Relaxed surfaces of TlBaVO4 (Pnma)

Miller indices refer to the conventional cell with roughly a = 7.9 Å, b = 5.9 Å, c = 10.4 Å. A slab's termination, or an adsorbate's site, needn't be the most stable one. Unless it was free, the lattice is the bulk crystal's, which may come from another functional.

A (001) slab (8 Ba, 32 O, 8 Tl and 8 V atoms), relaxed in r2SCAN+rVV10 with the first 34 atoms held:
56
Lattice="5.8472 0 0 0 7.8721 0 0 0 35.5528" pbc="T T F"
O 0.032 6.221 11.605
O 2.891 6.221 11.605
Ba 4.385 3.985 12.092
Ba 4.385 0.049 13.087
O 0.032 2.285 13.574
O 2.891 2.285 13.574
O 1.462 0.047 14.4
V 1.462 1.754 14.351
Tl 1.462 5.254 14.412
O 4.385 5.556 14.391
O 1.462 2.317 15.975
Tl 4.385 2.618 15.954
V 4.385 6.118 16.015
O 4.385 7.825 15.966
O 2.956 5.587 16.792
O 5.815 5.587 16.792
Ba 1.462 7.823 17.279
Ba 1.462 3.887 18.274
O 2.956 1.651 18.761
O 5.815 1.651 18.761
V 4.385 2.182 19.538
O 4.385 3.889 19.587
O 1.462 6.253 19.578
Tl 4.385 6.554 19.599
Tl 1.462 1.318 21.141
O 4.385 1.62 21.162
O 1.462 3.983 21.153
V 1.462 5.69 21.202
O 0.032 6.221 21.979
O 2.891 6.221 21.979
Ba 4.385 3.985 22.466
Ba 4.385 0.049 23.461
O 0.032 2.285 23.948
O 2.891 2.285 23.948
Ba 1.462 3.778 8.133
O 2.958 1.734 8.381
O 5.813 1.734 8.381
V 4.385 2.236 9.15
O 4.385 3.961 9.177
O 1.462 6.126 9.208
Tl 4.385 6.713 9.299
Tl 1.462 1.148 10.615
O 4.385 1.631 10.769
O 1.462 3.944 10.803
V 1.462 5.658 10.845
O 1.462 0.008 24.75
V 1.462 1.721 24.708
O 4.385 5.567 24.784
Tl 1.462 5.084 24.937
O 1.462 2.19 26.345
Tl 4.385 2.777 26.254
O 4.385 0.025 26.376
V 4.385 6.172 26.403
O 2.958 5.67 27.172
O 5.813 5.67 27.172
Ba 1.462 7.714 27.42
